Relaxed crystal structures

Sc3In3TeO12 (R3), relaxed in r2SCAN:
{"group": "R3", "cell": {"a": 9.378, "c": 8.877}, "sites": [["In", "9b", 0.0314, 0.2469, 0.6447], ["Sc", "9b", 0.9608, 0.7464, 0.3583], ["Te", "3a", 0, 0, 0.0071], ["O", "9b", 0.0262, 0.2163, 0.3928], ["O", "9b", 0.9809, 0.7779, 0.6012], ["O", "9b", 0.0341, 0.1889, 0.8894], ["O", "9b", 0.9778, 0.8169, 0.123]]}

InAlTeO6 (P42nm), relaxed in r2SCAN:
{"group": "P4_2nm", "cell": {"a": 4.637, "c": 9.161}, "sites": [["Te", "2a", 0, 0, 0], ["In", "2a", 0, 0, 0.3344], ["Al", "2a", 0, 0, 0.6648], ["O", "4c", 0.2947, 0.2947, 0.0138], ["O", "4c", 0.3211, 0.3211, 0.3321], ["O", "4c", 0.2952, 0.2952, 0.651]]}

InCrTeO6 (P42nm), relaxed in r2SCAN:
{"group": "P4_2nm", "cell": {"a": 4.685, "c": 9.325}, "sites": [["Te", "2a", 0, 0, 0], ["In", "2a", 0, 0, 0.334], ["Cr", "2a", 0, 0, 0.6649], ["O", "4c", 0.2924, 0.2924, 0.008], ["O", "4c", 0.3192, 0.3192, 0.3364], ["O", "4c", 0.3017, 0.3017, 0.6517]]}

Sc4In2TeO12 (P1), relaxed in r2SCAN:
{"group": "P1", "cell": {"a": 6.151, "b": 6.146, "c": 6.131, "alpha": 98.65, "beta": 99.05, "gamma": 99.1}, "sites": [["In", "1a", 0.6761, 0.8602, 0.3978], ["In", "1a", 0.3928, 0.6785, 0.8601], ["Sc", "1a", 0.8546, 0.3956, 0.6732], ["Sc", "1a", 0.3215, 0.1503, 0.6105], ["Sc", "1a", 0.6116, 0.3209, 0.1421], ["Sc", "1a", 0.1415, 0.6102, 0.3234], ["Te", "1a", 0.0039, 0.0079, 0.0027], ["O", "1a", 0.4173, 0.5849, 0.1774], ["O", "1a", 0.1717, 0.4189, 0.5808], ["O", "1a", 0.5894, 0.1828, 0.4233], ["O", "1a", 0.583, 0.4045, 0.8211], ["O", "1a", 0.8218, 0.5785, 0.4068], ["O", "1a", 0.3977, 0.8268, 0.5816], ["O", "1a", 0.9183, 0.0522, 0.6971], ["O", "1a", 0.697, 0.9285, 0.045], ["O", "1a", 0.0333, 0.702, 0.9094], ["O", "1a", 0.0985, 0.9618, 0.3029], ["O", "1a", 0.3049, 0.1011, 0.9604], ["O", "1a", 0.9605, 0.3107, 0.0908]]}

In2Ti3TeO12 (Cmm2), relaxed in r2SCAN:
{"group": "Cmm2", "cell": {"a": 6.632, "b": 6.676, "c": 9.277}, "sites": [["Te", "2a", 0, 0, 0], ["In", "2a", 0, 0, 0.3375], ["Ti", "2a", 0, 0, 0.6539], ["Ti", "2b", 0, 0.5, 0.5108], ["In", "2b", 0, 0.5, 0.8342], ["Ti", "2b", 0, 0.5, 0.1818], ["O", "4d", 0.2903, 0, 0.0123], ["O", "4d", 0.3178, 0, 0.3317], ["O", "4d", 0.2959, 0, 0.6538], ["O", "4e", 0, 0.205, 0.516], ["O", "4e", 0, 0.1816, 0.8396], ["O", "4e", 0, 0.2004, 0.1525]]}

In2TiTeO8 (P2), relaxed in r2SCAN:
{"group": "P2", "cell": {"a": 4.785, "b": 5.725, "c": 5.132, "beta": 92.71}, "sites": [["Te", "1a", 0, 0.16, 0], ["Ti", "1b", 0, 0.8244, 0.5], ["In", "1c", 0.5, 0.685, 0], ["In", "1d", 0.5, 0.3294, 0.5], ["O", "2e", 0.2147, 0.9122, 0.1874], ["O", "2e", 0.7848, 0.1115, 0.3022], ["O", "2e", 0.2477, 0.3862, 0.1501], ["O", "2e", 0.7374, 0.6306, 0.3535]]}

In2Ti3TeO12 (P2), relaxed in r2SCAN:
{"group": "P2", "cell": {"a": 5.087, "b": 8.834, "c": 4.583, "beta": 89.89}, "sites": [["In", "1a", 0, 0, 0], ["In", "1c", 0.5, 0.5034, 0], ["Te", "1b", 0, 0.3394, 0.5], ["Ti", "1b", 0, 0.6839, 0.5], ["Ti", "1d", 0.5, 0.1492, 0.5], ["Ti", "1d", 0.5, 0.825, 0.5], ["O", "2e", 0.3541, 0.0028, 0.2689], ["O", "2e", 0.8267, 0.1831, 0.2716], ["O", "2e", 0.8225, 0.826, 0.2707], ["O", "2e", 0.8556, 0.4999, 0.2705], ["O", "2e", 0.322, 0.6787, 0.2724], ["O", "2e", 0.3159, 0.3261, 0.2725]]}

In2Ti3TeO12 (C2), relaxed in r2SCAN:
{"group": "I2", "cell": {"a": 5.09, "b": 8.832, "c": 9.164, "beta": 89.91}, "sites": [["In", "4c", -0.0068, 0.002, 0.2525], ["Te", "2a", 0, 0.3393, 0], ["Ti", "2a", 0, 0.6856, 0], ["Ti", "2b", 0.5, 0.1489, 0], ["Ti", "2b", 0.5, 0.826, 0], ["O", "4c", 0.3554, 0.0023, 0.8849], ["O", "4c", 0.8268, 0.183, 0.8853], ["O", "4c", 0.824, 0.8274, 0.8847], ["O", "4c", 0.8548, 0.4999, 0.8849], ["O", "4c", 0.3219, 0.679, 0.887], ["O", "4c", 0.3148, 0.3251, 0.8865]]}

InAlTeO6 (P2), relaxed in r2SCAN:
{"group": "P2", "cell": {"a": 4.98, "b": 8.625, "c": 4.594, "beta": 91.12}, "sites": [["In", "1a", 0, 0.995, 0], ["In", "1c", 0.5, 0.5532, 0], ["Al", "1b", 0, 0.336, 0.5], ["Al", "1d", 0.5, 0.8856, 0.5], ["Te", "1b", 0, 0.6855, 0.5], ["Te", "1c", 0.5, 0.2015, 0], ["O", "2e", 0.358, 0.0342, 0.2382], ["O", "2e", 0.8229, 0.1925, 0.2469], ["O", "2e", 0.8068, 0.8444, 0.2863], ["O", "2e", 0.849, 0.5173, 0.2862], ["O", "2e", 0.3109, 0.7186, 0.2674], ["O", "2e", 0.3268, 0.3535, 0.2332]]}

In2Ti3TeO12 (P1), relaxed in r2SCAN:
{"group": "P1", "cell": {"a": 4.683, "b": 5.642, "c": 7.886, "alpha": 77.31, "beta": 92.15, "gamma": 89.76}, "sites": [["Te", "1a", 0, 0.97, 0], ["Ti", "1a", 0.0004, 0.1931, 0.34], ["Ti", "1a", 0.0168, 0.3925, 0.6545], ["In", "1a", 0.5045, 0.4449, -0.0038], ["Ti", "1a", 0.5066, 0.6802, 0.334], ["In", "1a", 0.505, 0.8937, 0.6624], ["O", "1a", 0.1891, 0.2043, 0.1094], ["O", "1a", 0.2325, 0.4023, 0.4428], ["O", "1a", 0.2635, 0.569, 0.758], ["O", "1a", 0.2642, 0.7194, 0.1096], ["O", "1a", 0.2951, 0.9098, 0.4139], ["O", "1a", 0.2296, 0.0756, 0.7996], ["O", "1a", 0.7667, 0.7629, 0.8966], ["O", "1a", 0.7747, 0.9409, 0.2066], ["O", "1a", 0.8231, 0.1223, 0.5444], ["O", "1a", 0.7776, 0.2483, 0.8662], ["O", "1a", 0.718, 0.4344, 0.2384], ["O", "1a", 0.7378, 0.6142, 0.5441]]}

Mn3In2TeO12 (C2), relaxed in r2SCAN:
{"group": "I2", "cell": {"a": 4.948, "b": 8.58, "c": 9.201, "beta": 89.89}, "sites": [["In", "4c", 0.9916, 0.002, 0.2492], ["Te", "2a", 0, 0.3384, 0], ["Mn", "2a", 0, 0.6815, 0], ["Mn", "2b", 0.5, 0.1543, 0], ["Mn", "2b", 0.5, 0.8309, 0], ["O", "4c", 0.3625, -0.0001, 0.8884], ["O", "4c", 0.8182, 0.1802, 0.8865], ["O", "4c", 0.8216, 0.824, 0.8876], ["O", "4c", 0.8588, 0.5043, 0.885], ["O", "4c", 0.3193, 0.682, 0.8886], ["O", "4c", 0.3221, 0.3173, 0.8863]]}
